Computed properties of Li3YSc2S3Te3 (P31m)

This crystal was modelled from LiLuSTe (P3m1; itself a constructed crystal) by replacing Lu by Y, then replacing 66.7% of the Y by Sc in an ordered pattern.

Structure relaxed by r2SCAN in our DFT code. Also run on that structure: the hybrid HSE06 (our DFT code). Relaxed separately: PBEsol (our DFT code).

Computing times, on virtual CPUs of a shared AMD EPYC server
Method | k-points | One run
r2SCAN (our DFT code) | 4×4×4 | 49 s on 1 CPU
PBEsol (our DFT code) | 4×4×4 | 37 s on 1 CPU
MS2 (GPAW) | 4×4×4 | not given
HSE06 (our DFT code) | 2×2×2 | 43 s on 1 CPU
DD-r2SCANH (our DFT code) | 2×2×2 | 54 s on 1 CPU
One run is the wall time to compute the 12-atom cell from scratch, at fixed geometry with those k-points, plus any analysis of its bands, orbitals and charges, which differs between methods. One run of DD-r2SCANH (our DFT code) leaves out the run for its permittivity.

Spin-orbit coupling is left out of the properties listed below, though the crystal holds Te. The formation energy's elemental references include the S8 molecule.

The crystal is trigonal (P31m). Its primitive cell in fractional coordinates:
a, b, c = 6.901, 7.062, 7.062 Å; α, β, γ = 120°, 90°, 90°
Li 0.0036 0.999 0
Li 0.0036 0.3343 0.6677
Li 0.0036 0.6667 0.3323
S 0.3487 0.0179 0
S 0.3487 0.3154 0.6487
S 0.3487 0.6667 0.3513
Te 0.7939 0.3275 0
Te 0.7939 0.6667 0.6608
Te 0.7939 0.0059 0.3392
Sc 0.5238 0 0.6667
Sc 0.5238 0.3333 0.3333
Y 0.5131 0.6667 0

Property | r2SCAN | HSE06 | PBEsol
Band gap (eV) | 1.54 | 2.04 | 1.09
Formation energy (eV/atom) | −1.709 | n/a | −1.485
Volume per atom (Å³) | 24.84 | n/a | 24.05
Mean static permittivity | 13.5 | n/a | 14.7
Bulk modulus (GPa) | n/a | n/a | 44
Harmonic-mean electron mass (m_e) | n/a | n/a | 1.355

In r2SCAN the gap is indirect; the valence edge is mainly Te p; the conduction edge is mainly Sc d.

At 0 K, r2SCAN finds no imaginary vibration at the zone centre. Its r2SCAN energy of mixing from LiYSTe and LiScSTe in the P3m1 structure is +5 meV/atom.